Relaxed structures: I41md NbAs(001) on I-42m Cu2CdSnTe4(001)

13 cells of NbAs(001) on 4 of Cu2CdSnTe4(001), with [320] along [100]; the film is strained by −0.2% and −0.2% in the plane and +0.3% along its normal. The learned potential PET-MAD placed the film on the substrate, for up to three pairs of terminations. DFT then relaxed up to 6 Å on each side of the interface, with the rest of the substrate held and the rest of the film rigid, and the same atoms of each slab alone.

The interface (52 As, 16 Cd, 32 Cu, 52 Nb, 16 Sn and 64 Te atoms), relaxed in r2SCAN+rVV10:
232
Lattice="12.4273 0 0 0 12.4273 0 0 0 48" pbc="T T F"
Cu 3.115 0.028 7.348
Cu 9.328 0.028 7.348
Te 4.884 1.679 7.342
Te 11.098 1.679 7.342
Te 1.371 4.562 7.342
Te 7.584 4.562 7.342
Cu 3.115 6.241 7.348
Cu 9.328 6.241 7.348
Te 4.884 7.892 7.342
Te 11.098 7.892 7.342
Te 1.371 10.776 7.342
Te 7.584 10.776 7.342
Cd 3.104 3.095 9.05
Cd 9.318 3.095 9.05
Cd 3.104 9.309 9.05
Cd 9.318 9.309 9.05
Sn 6.209 6.207 9.122
Sn 12.423 6.207 9.122
Sn 6.209 12.421 9.122
Sn 12.423 12.421 9.122
Te 1.55 1.54 10.858
Te 7.763 1.54 10.858
Te 4.655 4.668 10.857
Te 10.869 4.668 10.857
Te 1.55 7.753 10.858
Te 7.763 7.753 10.858
Te 4.655 10.882 10.857
Te 10.869 10.882 10.857
Cu 3.107 0 12.185
Cu 9.32 0 12.185
Cu 0 3.107 12.185
Cu 6.214 3.107 12.185
Cu 3.107 6.214 12.185
Cu 9.32 6.214 12.185
Cu 0 9.32 12.185
Cu 6.214 9.32 12.185
Te 4.648 1.566 13.519
Te 10.861 1.566 13.519
Te 1.566 4.648 13.519
Te 7.78 4.648 13.519
Te 4.648 7.78 13.519
Te 10.861 7.78 13.519
Te 1.566 10.861 13.519
Te 7.78 10.861 13.519
Cd 0 0 15.273
Cd 6.214 0 15.273
Sn 3.107 3.107 15.273
Sn 9.32 3.107 15.273
Cd 0 6.214 15.273
Cd 6.214 6.214 15.273
Sn 3.107 9.32 15.273
Sn 9.32 9.32 15.273
Te 1.566 1.566 17.026
Te 7.78 1.566 17.026
Te 4.648 4.648 17.026
Te 10.861 4.648 17.026
Te 1.566 7.78 17.026
Te 7.78 7.78 17.026
Te 4.648 10.861 17.026
Te 10.861 10.861 17.026
Cu 3.107 0 18.36
Cu 9.32 0 18.36
Cu 0 3.107 18.36
Cu 6.214 3.107 18.36
Cu 3.107 6.214 18.36
Cu 9.32 6.214 18.36
Cu 0 9.32 18.36
Cu 6.214 9.32 18.36
Te 4.673 1.541 19.694
Te 10.886 1.541 19.694
Te 1.541 4.673 19.694
Te 7.755 4.673 19.694
Te 4.673 7.755 19.694
Te 10.886 7.755 19.694
Te 1.541 10.886 19.694
Te 7.755 10.886 19.694
Sn 0 0 21.448
Sn 6.214 0 21.448
Cd 3.107 3.107 21.448
Cd 9.32 3.107 21.448
Sn 0 6.214 21.448
Sn 6.214 6.214 21.448
Cd 3.107 9.32 21.448
Cd 9.32 9.32 21.448
Te 1.541 1.541 23.202
Te 7.755 1.541 23.202
Te 4.673 4.673 23.202
Te 10.886 4.673 23.202
Te 1.541 7.755 23.202
Te 7.755 7.755 23.202
Te 4.673 10.886 23.202
Te 10.886 10.886 23.202
Cu 3.107 0 24.535
Cu 9.32 0 24.535
Cu 0 3.107 24.535
Cu 6.214 3.107 24.535
Cu 3.107 6.214 24.535
Cu 9.32 6.214 24.535
Cu 0 9.32 24.535
Cu 6.214 9.32 24.535
Cd 6.21 6.2 25.837
Te 10.665 1.772 25.9
Te 4.396 1.919 25.9
Te 1.875 4.296 25.881
Te 8.095 4.308 25.859
Te 4.341 8.109 25.864
Te 10.565 8.093 25.882
Te 8.051 10.488 25.898
Te 1.768 10.65 25.898
Cd 0.133 6.317 26.034
Cd 6.204 12.399 26.235
Cd 12.42 12.412 26.99
Te 2.723 0.604 28.622
Cu 4.493 2.705 28.591
Cu 7.95 9.691 28.587
Te 9.708 11.812 28.625
Te 6.877 1.871 28.72
Sn 10.114 2.43 28.745
Te 11.465 4.844 28.667
Te 0.991 7.584 28.69
Sn 2.342 10 28.739
Te 5.569 10.537 28.722
Sn 2.281 4.055 28.798
Te 4.332 6.028 28.779
Te 8.111 6.388 28.772
Sn 10.167 8.355 28.794
Cu 0.41 1.259 29.392
Cu 12.02 11.147 29.396
Nb 0.48 3.811 30.946
Nb 9.988 5.716 30.88
Nb 2.454 6.691 30.891
Nb 6.218 12.419 30.852
Nb 10.912 0.889 31.044
Nb 3.249 1.97 30.96
Nb 8.137 2.81 31.032
Nb 5.267 4.701 31.001
Nb 7.169 7.709 30.997
Nb 11.955 8.6 30.951
Nb 4.301 9.6 31.033
Nb 9.188 10.438 30.959
Nb 1.522 11.521 31.044
As 8.54 0.412 31.929
As 0.899 1.451 31.947
As 5.685 2.32 31.904
As 10.502 3.347 31.902
As 2.869 4.34 31.928
As 7.627 5.226 31.907
As 0.005 6.204 31.862
As 4.812 7.185 31.91
As 9.566 8.065 31.925
As 1.937 9.064 31.902
As 6.752 10.09 31.904
As 11.536 10.96 31.95
As 3.895 11.996 31.929
Nb 2.399 0.478 33.888
Nb 7.158 1.421 33.882
Nb 11.927 2.389 33.891
Nb 4.299 3.336 33.888
Nb 9.079 4.296 33.88
Nb 1.422 5.259 33.864
Nb 6.219 6.204 33.884
Nb 11.014 7.15 33.863
Nb 3.357 8.112 33.881
Nb 8.137 9.072 33.887
Nb 0.509 10.02 33.891
Nb 5.279 10.986 33.882
Nb 10.037 11.931 33.888
As 4.78 0.946 34.864
As 9.547 1.901 34.853
As 1.904 2.866 34.852
As 6.69 3.811 34.854
As 11.47 4.771 34.854
As 3.82 5.729 34.856
As 8.617 6.679 34.856
As 0.966 7.637 34.854
As 5.747 8.597 34.854
As 10.531 9.543 34.852
As 2.889 10.507 34.853
As 7.656 11.462 34.865
As 0.004 12.418 34.858
Nb 8.608 0.469 36.821
Nb 0.961 1.425 36.821
Nb 5.74 2.381 36.821
Nb 10.52 3.336 36.821
Nb 2.873 4.292 36.821
Nb 7.652 5.248 36.821
Nb 0.005 6.204 36.821
Nb 4.784 7.16 36.821
Nb 9.564 8.116 36.821
Nb 1.917 9.072 36.821
Nb 6.696 10.028 36.821
Nb 11.476 10.984 36.821
Nb 3.828 11.94 36.821
As 10.998 0.945 37.799
As 3.35 1.901 37.799
As 8.13 2.857 37.799
As 0.482 3.813 37.799
As 5.262 4.769 37.799
As 10.042 5.725 37.799
As 2.394 6.681 37.799
As 7.174 7.637 37.799
As 11.954 8.593 37.799
As 4.306 9.549 37.799
As 9.086 10.505 37.799
As 1.438 11.461 37.799
As 6.218 12.417 37.799
Nb 4.784 0.943 39.799
Nb 9.564 1.899 39.799
Nb 1.916 2.855 39.799
Nb 6.696 3.811 39.799
Nb 11.476 4.767 39.799
Nb 3.828 5.723 39.799
Nb 8.608 6.679 39.799
Nb 0.96 7.635 39.799
Nb 5.74 8.591 39.799
Nb 10.52 9.547 39.799
Nb 2.872 10.503 39.799
Nb 7.652 11.459 39.799
Nb 0.004 12.414 39.799
As 2.393 0.465 40.728
As 7.172 1.421 40.728
As 11.952 2.377 40.728
As 4.304 3.333 40.728
As 9.084 4.288 40.728
As 1.437 5.244 40.728
As 6.216 6.2 40.728
As 10.996 7.156 40.728
As 3.348 8.112 40.728
As 8.128 9.068 40.728
As 0.481 10.024 40.728
As 5.26 10.98 40.728
As 10.04 11.936 40.728

The strained slab of I41md NbAs(001) alone (52 As and 52 Nb atoms), relaxed in r2SCAN+rVV10:
104
Lattice="12.4273 0 0 0 12.4273 0 0 0 23.04" pbc="T T F"
Nb 8.011 2.721 6.646
Nb 5.211 4.653 6.62
Nb 2.37 6.654 6.607
Nb 11.982 8.651 6.61
Nb 9.147 10.634 6.625
Nb 6.312 0.129 6.671
Nb 10.932 0.809 6.722
Nb 3.392 2.017 6.753
Nb 1.407 11.373 6.827
Nb 0.486 3.881 6.869
Nb 10.044 5.757 6.937
Nb 7.164 7.627 6.936
Nb 4.293 9.498 6.919
As 0.949 1.41 7.314
As 10.462 3.261 7.309
As 3.857 11.99 7.299
As 7.594 5.153 7.412
As 9.607 8.221 7.436
As 6.743 10.111 7.378
As 0.041 6.296 7.52
As 4.729 7.048 7.464
As 8.61 0.466 7.647
As 5.725 2.392 7.647
As 2.888 4.353 7.586
As 1.875 8.988 7.55
As 11.457 10.93 7.612
Nb 2.389 0.464 9.393
Nb 11.947 2.382 9.395
Nb 9.082 4.29 9.435
Nb 5.256 10.978 9.419
Nb 4.292 3.34 9.549
Nb 1.429 5.256 9.521
Nb 6.217 6.192 9.468
Nb 10.986 7.171 9.486
Nb 3.349 8.101 9.5
Nb 8.119 9.076 9.455
Nb 0.481 10.016 9.534
Nb 7.168 1.422 9.562
Nb 10.041 11.935 9.553
As 0.02 0.008 10.456
As 4.754 0.923 10.462
As 9.581 1.92 10.464
As 1.889 2.839 10.456
As 6.704 3.825 10.475
As 11.459 4.76 10.455
As 3.83 5.731 10.479
As 8.6 6.679 10.459
As 0.953 7.633 10.48
As 5.739 8.594 10.458
As 10.502 9.538 10.477
As 2.881 10.515 10.455
As 7.63 11.443 10.47
Nb 8.602 0.466 12.429
Nb 0.955 1.422 12.429
Nb 5.734 2.378 12.429
Nb 10.514 3.334 12.429
Nb 2.866 4.29 12.429
Nb 7.646 5.246 12.429
Nb 12.426 6.202 12.429
Nb 4.778 7.158 12.429
Nb 9.558 8.114 12.429
Nb 1.91 9.07 12.429
Nb 6.69 10.026 12.429
Nb 11.47 10.982 12.429
Nb 3.822 11.938 12.429
As 10.992 0.943 13.406
As 3.344 1.899 13.406
As 8.124 2.855 13.406
As 0.476 3.811 13.406
As 5.256 4.767 13.406
As 10.036 5.723 13.406
As 2.388 6.678 13.406
As 7.168 7.634 13.406
As 11.948 8.59 13.406
As 4.3 9.546 13.406
As 9.08 10.502 13.406
As 1.432 11.458 13.406
As 6.212 12.414 13.406
Nb 4.778 0.941 15.406
Nb 9.558 1.897 15.406
Nb 1.91 2.853 15.406
Nb 6.69 3.808 15.406
Nb 11.47 4.764 15.406
Nb 3.822 5.72 15.406
Nb 8.602 6.676 15.406
Nb 0.954 7.632 15.406
Nb 5.734 8.588 15.406
Nb 10.514 9.544 15.406
Nb 2.866 10.5 15.406
Nb 7.646 11.456 15.406
Nb 12.425 12.412 15.406
As 2.386 0.462 16.336
As 7.166 1.418 16.336
As 11.946 2.374 16.336
As 4.298 3.33 16.336
As 9.078 4.286 16.336
As 1.43 5.242 16.336
As 6.21 6.198 16.336
As 10.99 7.154 16.336
As 3.342 8.11 16.336
As 8.122 9.066 16.336
As 0.474 10.022 16.336
As 5.254 10.978 16.336
As 10.034 11.934 16.336
